Relaxed structures from a DFT study of the reaction N-H* + Ti(NMe2)4 → N-Ti(NMe2)3* + HNMe2 (first ligand exchange) on β-Si3N4(0001) with 6.0 NH2 and 6.0 NH per nm²

They can include metastable forms and reference structures, such as a clean host or a free molecule. Learned potentials proposed many of the starting structures, and made any amorphous part.

A slab (C8H69N73Si45Ti), relaxed in r2SCAN+rVV10 with the first 60 atoms held:
196
Lattice="13.1581 0 0 -6.5791 11.3953 0 0 0 27.5" pbc="T T F"
H 10.907 0.976 6
H 6.859 1.361 6
H 1.971 1.461 6
H 4.328 4.775 6
H 0.28 5.159 6
H 8.55 5.26 6
H -2.251 8.573 6
H 6.859 8.958 6
H 1.971 9.058 6
H 4.546 1.866 6.36
H -0.657 2.727 6.36
H 9.269 3.005 6.359
H -2.033 5.664 6.36
H 5.922 6.525 6.36
H 2.689 6.803 6.359
H 4.546 9.463 6.36
H -0.657 10.323 6.36
H -3.89 10.602 6.359
N 8.772 0 7.197
Si 10.487 0.212 7.197
Si 7.731 1.379 7.197
Si 1.52 2.207 7.197
N -0.203 2.392 7.197
N 4.609 2.426 7.197
N 8.752 2.779 7.197
N 2.193 3.798 7.197
Si 3.908 4.011 7.197
Si 1.152 5.177 7.197
Si 8.099 6.006 7.197
N -1.97 6.225 7.197
N 6.376 6.191 7.197
N 2.173 6.577 7.197
N -4.386 7.597 7.197
Si -2.672 7.809 7.197
Si 7.731 8.975 7.197
Si 1.52 9.804 7.197
N -0.203 9.989 7.197
N 4.609 10.023 7.197
N -4.406 10.375 7.197
N 4.386 0 8.649
N 10.985 1.02 8.649
N 1.97 1.372 8.649
N 6.783 1.406 8.649
Si 5.059 1.591 8.649
Si -1.152 2.42 8.649
Si 9.251 3.586 8.649
N -2.193 3.799 8.649
N 4.406 4.818 8.649
N 0.203 5.205 8.649
N 8.549 5.171 8.649
Si -1.52 5.389 8.649
Si 5.427 6.218 8.649
Si 2.672 7.384 8.649
N 4.386 7.597 8.649
N -2.173 8.617 8.649
N 1.97 8.969 8.649
N 6.782 9.003 8.649
Si 5.059 9.188 8.649
Si -1.152 10.017 8.649
Si -3.908 11.183 8.649
N 8.772 0 10.13
Si 10.492 0.2 10.102
Si 7.739 1.39 10.101
Si 1.506 2.208 10.102
N -0.219 2.391 10.095
N 4.618 2.413 10.095
N 8.76 2.792 10.094
N 2.193 3.799 10.131
Si 3.914 3.999 10.102
Si 1.159 5.189 10.102
Si 8.085 6.006 10.102
N -1.962 6.21 10.095
N 6.36 6.19 10.095
N 2.181 6.591 10.095
N -4.386 7.597 10.13
Si -2.664 7.797 10.102
Si 7.738 8.987 10.102
Si 1.506 9.805 10.102
N -0.219 9.989 10.094
N 4.618 10.01 10.094
N -4.398 10.389 10.095
N 4.388 0.001 11.649
N 10.991 1 11.555
N 1.954 1.376 11.557
N 6.796 1.42 11.554
Si 5.078 1.588 11.556
Si -1.164 2.405 11.556
Si 9.246 3.6 11.556
N 10.965 3.796 11.649
N 4.41 4.802 11.557
N 0.215 5.216 11.557
N 8.53 5.174 11.556
Si -1.505 5.382 11.556
Si 5.414 6.209 11.556
Si 2.665 7.402 11.557
N -2.167 8.599 11.556
N 1.95 8.974 11.556
N 6.795 9.018 11.557
Si 5.075 9.186 11.557
Si -1.162 10.005 11.556
Si -3.909 11.199 11.556
N 4.385 7.599 11.651
N -0.154 2.419 12.935
N 4.563 2.455 12.937
N 8.752 2.726 12.938
N -2.018 6.247 12.938
N 6.42 6.22 12.938
N 2.173 6.52 12.936
N -0.158 10.016 12.938
N 4.564 10.051 12.94
N -4.401 10.321 12.938
Si 10.475 0.229 13.022
Si 7.724 1.361 13.019
Si 1.539 2.208 13.02
Si 3.898 4.027 13.02
Si 1.144 5.159 13.019
Si 8.115 6.008 13.017
Si -2.682 7.82 13.017
Si 7.727 8.96 13.017
Si 1.537 9.805 13.025
N 8.772 -0.001 13.179
N 2.194 3.798 13.188
N -4.385 7.596 13.183
H 4.158 1.822 13.624
H 9.516 2.671 13.612
H -0.499 3.089 13.622
H -2.437 5.614 13.619
H 2.924 6.486 13.623
H 6.082 6.899 13.62
H 4.135 9.417 13.614
H -3.644 10.276 13.62
H -0.495 10.702 13.613
N 10.914 1.136 14.417
N 6.724 1.292 14.419
N 2.095 1.374 14.432
N 4.34 4.926 14.431
N 0.143 5.094 14.431
N 8.671 5.171 14.426
N -2.233 8.719 14.425
N 6.725 8.897 14.424
N 2.091 8.971 14.423
H 8.358 4.217 14.54
H -1.249 8.922 14.534
H 6.054 9.644 14.538
H 1.775 0.424 14.562
H 11.89 1.337 14.569
H 6.067 2.042 14.576
H 5.321 5.128 14.563
H -0.523 5.843 14.557
H 1.782 8.022 14.57
H 10.418 0.925 15.276
H 7.17 0.974 15.272
H 2.016 1.911 15.285
H 3.911 4.597 15.285
H 0.644 4.895 15.285
H 8.585 5.696 15.285
H -2.638 8.376 15.285
H 7.221 8.71 15.285
H 2.157 9.501 15.285
H 4.321 8.814 16.022
H -1.098 10.871 16.032
H 9.937 3.126 16.075
H 4.703 10.512 16.328
H 8.289 2.663 16.511
H 0.075 9.618 16.463
C 4.35 9.592 16.797
C 9.303 2.774 16.9
C -0.504 10.455 16.856
H 11.822 1.935 17.035
H 5.8 1.798 17.063
H 2.36 7.802 17.149
N 6.956 0.057 17.424
N 9.793 1.518 17.43
N 3.043 9.787 17.387
H 5.091 9.276 17.549
H -1.208 10.071 17.611
H 9.296 3.561 17.67
C 6.246 1.231 17.893
C 11.169 1.634 17.869
C 2.519 8.552 17.939
Ti 2.187 11.391 18.003
H 11.545 0.678 18.242
H 6.924 1.904 18.431
H 1.558 8.723 18.433
H 5.435 0.962 18.584
H 11.286 2.382 18.667
H 3.204 8.113 18.679
N 2.09 11.245 19.927
H 0.017 10.977 20.093
H 4.181 11.367 20.141
C 0.912 10.978 20.716
C 3.283 11.212 20.743
H 0.975 9.997 21.215
H 3.393 10.244 21.256
H 7.351 0.333 21.51
H 9.849 0.596 21.52

A slab (C8H69N73Si45Ti), relaxed in r2SCAN+rVV10 with the first 60 atoms held:
196
Lattice="13.1581 0 0 -6.5791 11.3953 0 0 0 27.5" pbc="T T F"
H 10.907 0.976 6
H 6.859 1.361 6
H 1.971 1.461 6
H 4.328 4.775 6
H 0.28 5.159 6
H 8.55 5.26 6
H -2.251 8.573 6
H 6.859 8.958 6
H 1.971 9.058 6
H 4.546 1.866 6.36
H -0.657 2.727 6.36
H 9.269 3.005 6.359
H -2.033 5.664 6.36
H 5.922 6.525 6.36
H 2.689 6.803 6.359
H 4.546 9.463 6.36
H -0.657 10.323 6.36
H -3.89 10.602 6.359
N 8.772 0 7.197
Si 10.487 0.212 7.197
Si 7.731 1.379 7.197
Si 1.52 2.207 7.197
N -0.203 2.392 7.197
N 4.609 2.426 7.197
N 8.752 2.779 7.197
N 2.193 3.798 7.197
Si 3.908 4.011 7.197
Si 1.152 5.177 7.197
Si 8.099 6.006 7.197
N -1.97 6.225 7.197
N 6.376 6.191 7.197
N 2.173 6.577 7.197
N -4.386 7.597 7.197
Si -2.672 7.809 7.197
Si 7.731 8.975 7.197
Si 1.52 9.804 7.197
N -0.203 9.989 7.197
N 4.609 10.023 7.197
N -4.406 10.375 7.197
N 4.386 0 8.649
N 10.985 1.02 8.649
N 1.97 1.372 8.649
N 6.783 1.406 8.649
Si 5.059 1.591 8.649
Si -1.152 2.42 8.649
Si 9.251 3.586 8.649
N -2.193 3.799 8.649
N 4.406 4.818 8.649
N 0.203 5.205 8.649
N 8.549 5.171 8.649
Si -1.52 5.389 8.649
Si 5.427 6.218 8.649
Si 2.672 7.384 8.649
N 4.386 7.597 8.649
N -2.173 8.617 8.649
N 1.97 8.969 8.649
N 6.782 9.003 8.649
Si 5.059 9.188 8.649
Si -1.152 10.017 8.649
Si -3.908 11.183 8.649
N 8.772 -0.001 10.132
Si 10.493 0.2 10.102
Si 7.738 1.39 10.102
Si 1.506 2.207 10.102
N -0.218 2.391 10.094
N 4.617 2.413 10.095
N 8.76 2.791 10.094
N 2.193 3.798 10.132
Si 3.914 3.999 10.102
Si 1.159 5.189 10.102
Si 8.085 6.006 10.102
N -1.962 6.211 10.094
N 6.36 6.19 10.095
N 2.181 6.591 10.095
N -4.386 7.597 10.13
Si -2.664 7.797 10.101
Si 7.738 8.987 10.101
Si 1.506 9.804 10.103
N -0.219 9.989 10.094
N 4.617 10.01 10.095
N -4.398 10.389 10.094
N 4.386 0.001 11.648
N 10.991 1.002 11.556
N 1.952 1.375 11.557
N 6.796 1.422 11.556
Si 5.076 1.588 11.556
Si -1.163 2.408 11.555
Si 9.247 3.601 11.555
N -2.192 3.798 11.647
N 4.411 4.801 11.557
N 0.216 5.218 11.557
N 8.531 5.173 11.555
Si -1.504 5.384 11.555
Si 5.416 6.207 11.556
Si 2.666 7.401 11.557
N -2.166 8.598 11.556
N 1.949 8.973 11.559
N 6.794 9.017 11.555
Si 5.074 9.185 11.557
Si -1.163 10.005 11.556
Si -3.911 11.198 11.556
N 4.386 7.597 11.65
N -0.156 2.423 12.937
N 4.561 2.452 12.938
N 8.755 2.727 12.938
N -2.017 6.246 12.938
N 6.421 6.216 12.939
N 2.18 6.516 12.937
N -0.159 10.024 12.939
N 4.556 10.048 12.939
N -4.401 10.317 12.937
Si 10.475 0.229 13.02
Si 7.723 1.367 13.02
Si 1.537 2.207 13.02
Si 3.897 4.025 13.019
Si 1.144 5.159 13.02
Si 8.115 6.003 13.019
Si -2.683 7.819 13.016
Si 7.728 8.955 13.014
Si 1.536 9.809 13.024
N 8.771 0.004 13.189
N 2.193 3.797 13.187
N 8.773 7.592 13.179
H 4.146 1.819 13.62
H 9.511 2.682 13.622
H -0.496 3.1 13.619
H -2.437 5.614 13.618
H 2.943 6.461 13.612
H 6.087 6.899 13.619
H 4.113 9.418 13.609
H -3.644 10.271 13.618
H -0.498 10.711 13.612
N 10.926 1.132 14.424
N 6.718 1.302 14.424
N 2.095 1.372 14.428
N 4.336 4.929 14.429
N 0.143 5.092 14.428
N 8.676 5.174 14.429
N -2.238 8.721 14.42
N 6.717 8.886 14.412
N 2.102 8.965 14.413
H 11.909 1.337 14.54
H 1.834 7.995 14.495
H -1.255 8.925 14.531
H 6.034 9.623 14.508
H 1.784 0.419 14.555
H 6.052 2.049 14.56
H 8.364 4.223 14.566
H 5.317 5.136 14.56
H -0.53 5.835 14.554
H 10.522 0.785 15.283
H 7.199 1.068 15.28
H 2.024 1.903 15.284
H 3.91 4.597 15.283
H 0.64 4.893 15.285
H 8.612 5.712 15.282
H -2.643 8.388 15.284
H 7.198 8.71 15.283
H 2.029 9.442 15.304
H 4.337 8.084 15.785
H -0.461 10.253 15.998
H 0.223 7.73 16.17
H 5.292 10.37 16.355
H 8.917 0.348 16.729
H 3.203 7.358 16.924
C 4.102 7.976 16.851
C -0.363 10.224 17.092
C 0.308 7.927 17.249
H 4.93 7.419 17.319
C 5.072 10.1 17.398
H -0.142 11.236 17.435
H 9.876 1.595 17.545
N 0.66 9.301 17.53
N 3.905 9.254 17.504
H -1.35 9.945 17.495
C 8.957 0.994 17.619
H 8.105 1.689 17.553
H 1.058 7.242 17.657
H -0.658 7.663 17.708
H 5.968 9.596 17.796
H 4.932 11.023 17.964
Ti 2.301 9.73 18.441
N 8.918 0.196 18.824
C 8.962 0.98 20.031
H 9.877 1.589 20.085
H 8.11 1.674 20.093
H 4.367 8.28 20.093
N 2.33 8.754 20.086
H 0.261 8.992 20.349
C 3.471 8.105 20.689
H 3.319 7.018 20.774
C 1.114 8.515 20.836
H 8.935 0.326 20.902
H 0.898 7.439 20.925
H 3.655 8.482 21.706
H 1.19 8.914 21.858

A slab (C8H69N73Si45Ti), relaxed in r2SCAN+rVV10 with the first 60 atoms held:
196
Lattice="13.1581 0 0 -6.5791 11.3953 0 0 0 27.5" pbc="T T F"
H 10.907 0.976 6
H 6.859 1.361 6
H 1.971 1.461 6
H 4.328 4.775 6
H 0.28 5.159 6
H 8.55 5.26 6
H -2.251 8.573 6
H 6.859 8.958 6
H 1.971 9.058 6
H 4.546 1.866 6.36
H -0.657 2.727 6.36
H 9.269 3.005 6.359
H -2.033 5.664 6.36
H 5.922 6.525 6.36
H 2.689 6.803 6.359
H 4.546 9.463 6.36
H -0.657 10.323 6.36
H -3.89 10.602 6.359
N 8.772 0 7.197
Si 10.487 0.212 7.197
Si 7.731 1.379 7.197
Si 1.52 2.207 7.197
N -0.203 2.392 7.197
N 4.609 2.426 7.197
N 8.752 2.779 7.197
N 2.193 3.798 7.197
Si 3.908 4.011 7.197
Si 1.152 5.177 7.197
Si 8.099 6.006 7.197
N -1.97 6.225 7.197
N 6.376 6.191 7.197
N 2.173 6.577 7.197
N -4.386 7.597 7.197
Si -2.672 7.809 7.197
Si 7.731 8.975 7.197
Si 1.52 9.804 7.197
N -0.203 9.989 7.197
N 4.609 10.023 7.197
N -4.406 10.375 7.197
N 4.386 0 8.649
N 10.985 1.02 8.649
N 1.97 1.372 8.649
N 6.783 1.406 8.649
Si 5.059 1.591 8.649
Si -1.152 2.42 8.649
Si 9.251 3.586 8.649
N -2.193 3.799 8.649
N 4.406 4.818 8.649
N 0.203 5.205 8.649
N 8.549 5.171 8.649
Si -1.52 5.389 8.649
Si 5.427 6.218 8.649
Si 2.672 7.384 8.649
N 4.386 7.597 8.649
N -2.173 8.617 8.649
N 1.97 8.969 8.649
N 6.782 9.003 8.649
Si 5.059 9.188 8.649
Si -1.152 10.017 8.649
Si -3.908 11.183 8.649
N 8.772 -0.001 10.129
Si 10.493 0.2 10.101
Si 7.739 1.39 10.101
Si 1.507 2.208 10.102
N -0.218 2.392 10.094
N 4.617 2.413 10.095
N 8.759 2.792 10.094
N 2.193 3.799 10.131
Si 3.914 3.999 10.102
Si 1.159 5.189 10.101
Si 8.085 6.007 10.102
N -1.962 6.211 10.095
N 6.359 6.191 10.096
N 2.181 6.591 10.095
N -4.386 7.597 10.131
Si -2.665 7.797 10.102
Si 7.738 8.987 10.102
Si 1.506 9.804 10.102
N -0.219 9.988 10.095
N 4.617 10.009 10.096
N -4.398 10.389 10.094
N 4.387 -0.001 11.648
N 10.989 1.004 11.552
N 1.954 1.376 11.555
N 6.795 1.419 11.554
Si 5.076 1.586 11.555
Si -1.163 2.408 11.555
Si 9.246 3.602 11.555
N -2.193 3.798 11.649
N 4.411 4.8 11.557
N 0.215 5.216 11.555
N 8.531 5.176 11.556
Si -1.504 5.384 11.556
Si 5.415 6.207 11.558
Si 2.665 7.401 11.558
N -2.167 8.599 11.556
N 1.952 8.974 11.557
N 6.795 9.017 11.557
Si 5.075 9.186 11.56
Si -1.162 10.004 11.557
Si -3.91 11.198 11.555
N 4.385 7.598 11.655
N -0.156 2.414 12.935
N 4.566 2.45 12.938
N 8.748 2.73 12.938
N -2.017 6.249 12.937
N 6.421 6.217 12.94
N 2.172 6.519 12.94
N -0.156 10.018 12.939
N 4.567 10.056 12.942
N -4.402 10.321 12.937
Si 10.477 0.233 13.017
Si 7.723 1.365 13.016
Si 1.538 2.205 13.019
Si 3.898 4.021 13.019
Si 1.142 5.155 13.018
Si 8.116 6.007 13.02
Si -2.682 7.822 13.018
Si 7.726 8.96 13.018
Si 1.54 9.81 13.02
N 8.773 0.005 13.178
N 2.193 3.795 13.184
N -4.386 7.596 13.183
H 4.155 1.817 13.623
H 9.508 2.684 13.617
H -0.5 3.087 13.62
H -2.432 5.616 13.62
H 2.937 6.461 13.612
H 6.084 6.897 13.621
H 4.137 9.427 13.621
H -3.647 10.279 13.62
H -0.497 10.696 13.62
N 10.907 1.149 14.417
N 6.729 1.286 14.43
N 2.099 1.374 14.427
N 4.336 4.924 14.424
N 0.136 5.077 14.422
N 8.677 5.177 14.43
N -2.237 8.723 14.425
N 6.728 8.892 14.428
N 2.112 8.976 14.416
H 1.811 8.018 14.527
H -1.254 8.923 14.545
H 1.785 0.424 14.567
H 11.884 1.34 14.584
H 6.072 2.037 14.589
H 8.363 4.227 14.565
H 5.313 5.134 14.567
H -0.527 5.825 14.571
H 6.055 9.633 14.565
H 10.425 0.884 15.263
H 7.238 1.053 15.272
H 2.05 1.911 15.281
H 3.887 4.63 15.28
H 0.614 4.825 15.274
H 8.612 5.715 15.283
H -2.655 8.395 15.285
H 7.222 8.673 15.282
H 2.045 9.477 15.293
H 4.251 7.611 15.573
H 2.053 6.463 16.13
H -0.316 10.148 16.192
C 4.41 7.681 16.656
H 0.144 8.521 16.716
H 3.735 10.715 16.786
H 5.023 8.561 16.853
H 4.987 6.792 16.96
C -0.103 9.523 17.073
C 2.333 6.598 17.186
H 7.094 0.701 17.425
N 3.16 7.766 17.377
H 5.354 11.023 17.413
H 2.854 5.68 17.507
C 4.282 11.121 17.646
H 10.631 0.802 17.71
H -1.038 9.46 17.653
H 1.41 6.672 17.771
N 0.974 10.073 17.864
C 7.264 0.033 18.284
Ti 2.529 9.15 18.534
H 6.353 0.08 18.901
H 8.09 0.44 18.872
N 3.917 10.414 18.852
H 5.705 10.752 19.918
C 4.616 10.87 20.024
H 3.64 7.022 20.111
H 11.005 0.542 20.221
N 2.041 8.378 20.213
H 0.35 9.548 20.599
C 2.798 7.272 20.761
H 2.177 6.371 20.875
H 4.293 10.301 20.896
C 0.907 8.721 21.039
H 0.218 7.87 21.155
H 3.2 7.516 21.756
H 1.222 9.019 22.05

A slab (C8H69N73Si45Ti), relaxed in r2SCAN+rVV10 with the first 60 atoms held:
196
Lattice="13.1581 0 0 -6.5791 11.3953 0 0 0 27.5" pbc="T T F"
H 10.907 0.976 6
H 6.859 1.361 6
H 1.971 1.461 6
H 4.328 4.775 6
H 0.28 5.159 6
H 8.55 5.26 6
H -2.251 8.573 6
H 6.859 8.958 6
H 1.971 9.058 6
H 4.546 1.866 6.36
H -0.657 2.727 6.36
H 9.268 3.005 6.359
H -2.033 5.664 6.36
H 5.922 6.525 6.36
H 2.69 6.803 6.359
H 4.546 9.463 6.36
H -0.657 10.323 6.36
H -3.89 10.602 6.359
N 8.772 0 7.197
Si 10.487 0.212 7.197
Si 7.731 1.378 7.197
Si 1.52 2.207 7.197
N -0.203 2.392 7.197
N 4.609 2.426 7.197
N 8.752 2.779 7.197
N 2.193 3.798 7.197
Si 3.908 4.011 7.197
Si 1.152 5.177 7.197
Si 8.099 6.006 7.197
N -1.97 6.225 7.197
N 6.376 6.19 7.197
N 2.173 6.577 7.197
N -4.386 7.597 7.197
Si -2.672 7.809 7.197
Si 7.731 8.975 7.197
Si 1.52 9.804 7.197
N -0.203 9.989 7.197
N 4.609 10.023 7.197
N -4.406 10.375 7.197
N 4.386 0 8.649
N 10.985 1.02 8.649
N 1.97 1.372 8.649
N 6.782 1.406 8.649
Si 5.059 1.591 8.649
Si -1.152 2.42 8.649
Si 9.251 3.586 8.649
N -2.193 3.798 8.649
N 4.406 4.818 8.649
N 0.203 5.205 8.649
N 8.549 5.171 8.649
Si -1.52 5.39 8.649
Si 5.427 6.218 8.649
Si 2.672 7.384 8.649
N 4.386 7.597 8.649
N -2.173 8.617 8.649
N 1.97 8.969 8.649
N 6.782 9.003 8.649
Si 5.059 9.188 8.649
Si -1.152 10.017 8.649
Si -3.908 11.183 8.649
N 8.772 0 10.129
Si 10.493 0.2 10.102
Si 7.738 1.391 10.102
Si 1.506 2.208 10.102
N -0.219 2.392 10.095
N 4.617 2.413 10.095
N 8.759 2.793 10.095
N 2.193 3.798 10.133
Si 3.914 3.998 10.102
Si 1.159 5.189 10.103
Si 8.085 6.006 10.102
N -1.963 6.211 10.095
N 6.36 6.19 10.095
N 2.181 6.591 10.095
N -4.386 7.597 10.132
Si -2.665 7.797 10.102
Si 7.738 8.988 10.102
Si 1.505 9.806 10.101
N -0.22 9.989 10.095
N 4.617 10.01 10.094
N -4.398 10.389 10.095
N 10.99 1.001 11.556
N 1.954 1.377 11.557
N 6.796 1.422 11.557
Si 5.078 1.588 11.557
Si -1.164 2.406 11.557
Si 9.245 3.6 11.557
N 4.41 4.803 11.557
N 0.215 5.217 11.557
N 8.53 5.175 11.557
Si -1.505 5.383 11.556
Si 5.414 6.208 11.556
Si 2.665 7.402 11.557
N 4.384 7.598 11.649
N -2.168 8.599 11.557
N 1.95 8.974 11.554
N 6.795 9.017 11.556
Si 5.074 9.185 11.555
Si -1.162 10.005 11.557
Si -3.91 11.199 11.556
N 4.388 0.001 11.651
N 10.964 3.797 11.65
N -0.154 2.42 12.937
N 4.56 2.456 12.936
N 8.752 2.727 12.94
N -2.02 6.248 12.938
N 6.419 6.221 12.938
N 2.172 6.522 12.937
N -0.157 10.015 12.94
N 4.563 10.049 12.937
N -4.402 10.322 12.939
Si 10.477 0.227 13.024
Si 7.722 1.363 13.024
Si 1.539 2.209 13.02
Si 3.896 4.028 13.02
Si 1.143 5.16 13.02
Si 8.113 6.009 13.017
Si -2.683 7.822 13.018
Si 7.725 8.961 13.017
Si 1.539 9.808 13.02
N 8.772 0.001 13.181
N 2.192 3.799 13.188
N -4.387 7.597 13.184
H 4.152 1.822 13.622
H 9.514 2.675 13.616
H -0.5 3.089 13.623
H -2.437 5.615 13.62
H 2.925 6.485 13.622
H 6.08 6.898 13.621
H 4.139 9.414 13.613
H -3.645 10.276 13.62
H -0.491 10.704 13.614
N 10.923 1.122 14.424
N 6.719 1.294 14.421
N 2.097 1.376 14.431
N 4.339 4.928 14.431
N 0.142 5.094 14.431
N 8.669 5.173 14.426
N -2.237 8.722 14.425
N 6.722 8.899 14.426
N 2.104 8.974 14.417
H 8.35 4.222 14.544
H -1.254 8.929 14.539
H 6.057 9.652 14.54
H 1.782 0.425 14.56
H 11.9 1.324 14.569
H 6.053 2.037 14.569
H 5.321 5.126 14.561
H -0.524 5.842 14.562
H 1.787 8.029 14.571
H 10.434 0.901 15.284
H 7.152 0.98 15.282
H 2.018 1.91 15.285
H 3.915 4.59 15.284
H 0.643 4.889 15.285
H 8.586 5.701 15.284
H -2.647 8.385 15.286
H 7.223 8.716 15.284
H 2.161 9.516 15.271
H 9.881 3.115 16.018
H -1.099 10.888 16.046
H 4.269 8.764 16.05
H 0.157 9.684 16.348
H 8.227 2.617 16.404
H 4.805 10.373 16.553
C 9.226 2.754 16.822
C -0.453 10.457 16.822
C 4.336 9.451 16.904
H 2.114 7.872 17.021
H 11.782 1.878 17.082
H 5.593 1.668 17.206
N 6.962 0.078 17.426
N 9.72 1.515 17.38
N 3.029 9.73 17.459
H 9.18 3.548 17.586
H -1.109 9.976 17.566
H 4.997 8.987 17.652
C 11.071 1.654 17.891
C 2.333 8.53 17.876
C 6.164 1.148 17.99
Ti 2.212 11.362 18.01
H 11.399 0.732 18.38
H 1.377 8.778 18.351
H 6.795 1.893 18.484
H 11.141 2.467 18.629
H 2.923 7.948 18.599
H 5.443 0.774 18.733
N 8.898 0.11 19.933
H 8.69 2.2 19.878
H 2.634 9.477 20.372
C 8.761 1.384 20.601
C 2.509 10.433 20.881
H 7.865 1.421 21.241
H 9.627 1.592 21.248
H 3.404 10.6 21.501
H 1.656 10.339 21.571

A slab (C6H62N72Si45Ti), relaxed in r2SCAN+rVV10 with the first 60 atoms held:
186
Lattice="13.1581 0 0 -6.5791 11.3953 0 0 0 27.5" pbc="T T F"
H 10.907 0.976 6
H 6.859 1.361 6
H 1.971 1.461 6
H 4.328 4.775 6
H 0.28 5.159 6
H 8.55 5.26 6
H -2.251 8.573 6
H 6.859 8.958 6
H 1.971 9.058 6
H 4.546 1.866 6.36
H -0.657 2.727 6.36
H 9.269 3.005 6.359
H -2.033 5.664 6.36
H 5.922 6.525 6.36
H 2.689 6.803 6.359
H 4.546 9.463 6.36
H -0.657 10.323 6.36
H -3.89 10.602 6.359
N 8.772 0 7.197
Si 10.487 0.212 7.197
Si 7.731 1.379 7.197
Si 1.52 2.207 7.197
N -0.203 2.392 7.197
N 4.609 2.426 7.197
N 8.752 2.779 7.197
N 2.193 3.798 7.197
Si 3.908 4.011 7.197
Si 1.152 5.177 7.197
Si 8.099 6.006 7.197
N -1.97 6.225 7.197
N 6.376 6.191 7.197
N 2.173 6.577 7.197
N -4.386 7.597 7.197
Si -2.672 7.809 7.197
Si 7.731 8.975 7.197
Si 1.52 9.804 7.197
N -0.203 9.989 7.197
N 4.609 10.023 7.197
N -4.406 10.375 7.197
N 4.386 0 8.649
N 10.985 1.02 8.649
N 1.97 1.372 8.649
N 6.783 1.406 8.649
Si 5.059 1.591 8.649
Si -1.152 2.42 8.649
Si 9.251 3.586 8.649
N -2.193 3.799 8.649
N 4.406 4.818 8.649
N 0.203 5.205 8.649
N 8.549 5.171 8.649
Si -1.52 5.389 8.649
Si 5.427 6.218 8.649
Si 2.672 7.384 8.649
N 4.386 7.597 8.649
N -2.173 8.617 8.649
N 1.97 8.969 8.649
N 6.782 9.003 8.649
Si 5.059 9.188 8.649
Si -1.152 10.017 8.649
Si -3.908 11.183 8.649
Si 10.492 0.2 10.101
Si 7.739 1.39 10.101
Si 1.506 2.209 10.102
N -0.218 2.391 10.094
N 4.615 2.414 10.092
N 8.762 2.791 10.093
N 2.193 3.8 10.132
Si 3.914 3.999 10.101
Si 1.161 5.191 10.103
Si 8.085 6.006 10.101
N -1.96 6.211 10.094
N 6.36 6.191 10.095
N 2.181 6.595 10.1
N -4.387 7.597 10.13
Si -2.665 7.795 10.1
Si 7.737 8.987 10.101
Si 1.506 9.802 10.11
N -0.219 9.987 10.091
N 4.615 10.008 10.097
N -4.402 10.39 10.094
N 2.193 11.394 10.13
Si -1.17 10.008 11.546
N 4.381 0.001 11.637
N 10.994 0.998 11.554
N 1.949 1.377 11.558
N 6.795 1.428 11.553
Si 5.076 1.585 11.551
Si -1.161 2.404 11.556
Si 9.251 3.602 11.553
N -2.188 3.796 11.644
N 4.412 4.799 11.556
N 0.221 5.221 11.561
N 8.534 5.174 11.554
Si -1.5 5.382 11.554
Si 5.415 6.206 11.555
Si 2.662 7.406 11.565
N -2.169 8.597 11.552
N 1.943 8.976 11.578
N 6.793 9.018 11.556
Si 5.071 9.182 11.559
Si -3.915 11.201 11.553
N 4.384 7.596 11.655
N -0.157 2.421 12.939
N 4.558 2.442 12.933
N 8.76 2.73 12.935
N -2.015 6.244 12.934
N 6.426 6.221 12.934
N -0.173 10.042 12.923
N 4.549 10.046 12.942
N -4.4 10.319 12.936
Si 10.469 0.232 13.018
Si 7.726 1.373 13.016
Si 1.537 2.209 13.022
Si 3.903 4.016 13.015
Si 1.146 5.16 13.027
Si 8.12 6.004 13.017
N 2.183 6.522 12.953
Si -2.678 7.815 13.012
Si 7.73 8.955 13.012
Si 1.517 9.821 13.05
N 8.767 0.008 13.171
N 2.197 3.798 13.192
N -4.382 7.594 13.18
H 4.15 1.81 13.619
H 9.514 2.676 13.62
H -0.504 3.088 13.626
H -2.426 5.612 13.62
H 2.949 6.457 13.623
H 6.087 6.895 13.619
H 4.166 9.418 13.643
H -3.642 10.275 13.616
H -0.522 10.717 13.601
N 10.897 1.126 14.43
N 6.737 1.315 14.427
N 2.097 1.373 14.431
N 4.378 4.905 14.421
N 0.143 5.093 14.433
N 8.677 5.175 14.427
H 1.668 8.008 14.412
N -2.219 8.704 14.421
N 6.723 8.896 14.419
H 5.367 5.094 14.515
H -1.228 8.864 14.542
N 1.882 9.003 14.524
H 6.082 9.668 14.533
H 1.774 0.424 14.56
H 11.878 1.321 14.57
H 6.079 2.064 14.583
H 8.38 4.219 14.561
H -0.513 5.848 14.573
H 10.481 0.695 15.25
H 7.228 1.058 15.274
H 2.018 1.907 15.285
H 3.993 4.541 15.281
H 0.639 4.876 15.286
H 8.616 5.709 15.283
H -2.638 8.366 15.277
H 7.23 8.719 15.276
H -1.169 10.734 15.665
H 3.605 7.25 15.991
H 4.727 9.11 16.298
H 2.544 5.901 16.364
Ti 1.84 9.455 16.402
H 5.418 10.724 16.49
C -1.023 10.765 16.74
C 2.988 6.818 16.781
C 4.679 10.017 16.903
N 3.349 10.585 16.888
H 5.404 0.409 17.068
N 0.288 10.293 17.115
N 1.954 7.728 17.216
H -1.809 10.158 17.216
H 10.618 1.139 17.32
H 8.893 0.873 17.598
H 3.652 6.519 17.608
C 9.875 0.406 17.671
H 0.621 6.186 17.738
H 5.009 9.761 17.922
C 1.064 7.101 18.163
H 0.247 7.767 18.434
C 0.495 10.411 18.551
H 10.093 0.225 18.737
H 1.469 10.004 18.848
H 7.041 0.064 18.877
H 1.589 6.804 19.085
H -0.275 9.862 19.111
